Relaxed surfaces of PdSe2 (Pa-3)

Miller indices refer to the conventional cell with roughly a = 6.1 Å. A slab's termination, or an adsorbate's site, needn't be the most stable one. Unless it was free, the lattice is the bulk crystal's, which may come from another functional.

A (100) slab (8 Pd and 16 Se atoms), relaxed in RPBE:
24
Lattice="6.3371 0 0 0 6.3371 0 0 0 25.1891" pbc="T T F"
Se 2.411 0.82 6.95
Se 0.758 3.989 6.95
Pd 0.048 0.036 7.685
Pd 3.12 3.204 7.685
Se 5.623 2.484 8.179
Se 3.882 5.652 8.179
Se 2.468 2.396 10.311
Se 0.7 5.565 10.311
Pd 0.008 3.115 10.966
Pd 3.161 6.284 10.966
Se 5.626 0.653 11.645
Se 3.88 3.822 11.645
Se 2.457 0.653 13.544
Se 0.711 3.822 13.544
Pd 3.176 3.115 14.223
Pd 6.329 6.284 14.223
Se 5.637 2.396 14.878
Se 3.869 5.565 14.878
Se 2.455 2.484 17.01
Se 0.714 5.652 17.01
Pd 3.217 0.036 17.504
Pd 6.289 3.204 17.504
Se 5.579 0.82 18.239
Se 3.926 3.989 18.239

A (100) slab with CO added as an adsorbate (1 C, 1 O, 8 Pd and 16 Se atoms), relaxed in RPBE with the first 16 atoms held:
26
Lattice="6.3371 0 0 0 6.3371 0 0 0 25.1891" pbc="T T F"
Se 2.411 0.82 5.7
Se 0.758 3.989 5.7
Pd 0.048 0.036 6.435
Pd 3.12 3.204 6.435
Se 5.623 2.484 6.929
Se 3.882 5.652 6.929
Se 2.468 2.396 9.061
Se 0.7 5.565 9.061
Pd 0.008 3.115 9.716
Pd 3.161 6.284 9.716
Se 5.626 0.653 10.395
Se 3.88 3.822 10.395
Se 2.457 0.653 12.294
Se 0.711 3.822 12.294
Pd 3.176 3.115 12.973
Pd 6.329 6.284 12.973
Se 3.879 5.541 13.568
Se 5.668 2.445 13.748
Se 2.435 2.413 15.539
Se 0.629 5.637 15.544
Pd 3.097 6.305 16.089
Pd 6.266 3.102 16.358
Se 5.448 0.616 16.869
Se 3.71 3.938 16.881
C 0.403 3.394 18.276
O 0.526 3.399 19.418

A (100) slab with O added as an adsorbate (1 O, 8 Pd and 16 Se atoms), relaxed in RPBE with the first 16 atoms held:
25
Lattice="6.3371 0 0 0 6.3371 0 0 0 25.1891" pbc="T T F"
Se 2.411 0.82 5.7
Se 0.758 3.989 5.7
Pd 0.048 0.036 6.435
Pd 3.12 3.204 6.435
Se 5.623 2.484 6.929
Se 3.882 5.652 6.929
Se 2.468 2.396 9.061
Se 0.7 5.565 9.061
Pd 0.008 3.115 9.716
Pd 3.161 6.284 9.716
Se 5.626 0.653 10.395
Se 3.88 3.822 10.395
Se 2.457 0.653 12.294
Se 0.711 3.822 12.294
Pd 3.176 3.115 12.973
Pd 6.329 6.284 12.973
Se 5.613 2.404 13.623
Se 3.87 5.564 13.629
Se 0.696 5.609 15.628
Se 2.398 2.381 15.765
Pd 6.296 3.179 16.253
Pd 2.969 6.235 16.387
Se 3.83 3.846 17.036
Se 6.169 0.926 17.338
O 4.548 0.437 17.691

A (100) slab with O added as an adsorbate (1 O, 8 Pd and 16 Se atoms), relaxed in RPBE with the first 16 atoms held:
25
Lattice="6.3371 0 0 0 6.3371 0 0 0 25.1891" pbc="T T F"
Se 2.411 0.82 5.7
Se 0.758 3.989 5.7
Pd 0.048 0.036 6.435
Pd 3.12 3.204 6.435
Se 5.623 2.484 6.929
Se 3.882 5.652 6.929
Se 2.468 2.396 9.061
Se 0.7 5.565 9.061
Pd 0.008 3.115 9.716
Pd 3.161 6.284 9.716
Se 5.626 0.653 10.395
Se 3.88 3.822 10.395
Se 2.457 0.653 12.294
Se 0.711 3.822 12.294
Pd 3.176 3.115 12.973
Pd 6.329 6.284 12.973
Se 5.634 2.406 13.639
Se 3.887 5.573 13.611
Se 2.421 2.441 15.642
Se 0.71 5.661 15.745
Pd 3.223 0.08 16.239
Pd 6.325 3.187 16.223
Se 4.021 4.06 16.92
Se 5.598 0.81 17.011
O 3.786 3.792 18.538

A (100) slab with OH added as an adsorbate (1 H, 1 O, 8 Pd and 16 Se atoms), relaxed in RPBE with the first 16 atoms held:
26
Lattice="6.3371 0 0 0 6.3371 0 0 0 25.1891" pbc="T T F"
Se 2.411 0.82 5.7
Se 0.758 3.989 5.7
Pd 0.048 0.036 6.435
Pd 3.12 3.204 6.435
Se 5.623 2.484 6.929
Se 3.882 5.652 6.929
Se 2.468 2.396 9.061
Se 0.7 5.565 9.061
Pd 0.008 3.115 9.716
Pd 3.161 6.284 9.716
Se 5.626 0.653 10.395
Se 3.88 3.822 10.395
Se 2.457 0.653 12.294
Se 0.711 3.822 12.294
Pd 3.176 3.115 12.973
Pd 6.329 6.284 12.973
Se 5.607 2.415 13.643
Se 3.874 5.586 13.637
Se 0.641 5.764 15.553
Se 2.293 2.618 15.722
Pd 3.07 0.198 16.181
Pd 6.107 3.366 16.202
Se 3.779 4.192 16.908
Se 5.272 1.105 17.226
O 4.33 1.617 18.819
H 5.022 1.967 19.412

A (100) slab with OH added as an adsorbate (1 H, 1 O, 8 Pd and 16 Se atoms), relaxed in RPBE with the first 16 atoms held:
26
Lattice="6.3371 0 0 0 6.3371 0 0 0 25.1891" pbc="T T F"
Se 2.411 0.82 5.7
Se 0.758 3.989 5.7
Pd 0.048 0.036 6.435
Pd 3.12 3.204 6.435
Se 5.623 2.484 6.929
Se 3.882 5.652 6.929
Se 2.468 2.396 9.061
Se 0.7 5.565 9.061
Pd 0.008 3.115 9.716
Pd 3.161 6.284 9.716
Se 5.626 0.653 10.395
Se 3.88 3.822 10.395
Se 2.457 0.653 12.294
Se 0.711 3.822 12.294
Pd 3.176 3.115 12.973
Pd 6.329 6.284 12.973
Se 5.611 2.41 13.634
Se 3.87 5.595 13.645
Se 0.644 5.742 15.524
Se 2.302 2.621 15.719
Pd 3.072 0.223 16.185
Pd 6.133 3.365 16.206
Se 3.81 4.21 16.886
Se 5.242 1.125 17.274
H 4.08 2.541 18.776
O 4.513 1.671 18.913

A (100) slab with OH added as an adsorbate (1 H, 1 O, 8 Pd and 16 Se atoms), relaxed in RPBE with the first 16 atoms held:
26
Lattice="6.3371 0 0 0 6.3371 0 0 0 25.1891" pbc="T T F"
Se 2.411 0.82 5.7
Se 0.758 3.989 5.7
Pd 0.048 0.036 6.435
Pd 3.12 3.204 6.435
Se 5.623 2.484 6.929
Se 3.882 5.652 6.929
Se 2.468 2.396 9.061
Se 0.7 5.565 9.061
Pd 0.008 3.115 9.716
Pd 3.161 6.284 9.716
Se 5.626 0.653 10.395
Se 3.88 3.822 10.395
Se 2.457 0.653 12.294
Se 0.711 3.822 12.294
Pd 3.176 3.115 12.973
Pd 6.329 6.284 12.973
Se 3.872 5.551 13.586
Se 5.64 2.431 13.71
Se 0.663 5.632 15.531
Se 2.442 2.429 15.553
Pd 6.226 3.081 16.097
Pd 3.154 6.283 16.101
Se 5.526 0.658 16.848
Se 3.785 3.893 16.875
O 0.314 3.633 18.033
H 0.291 2.824 18.575
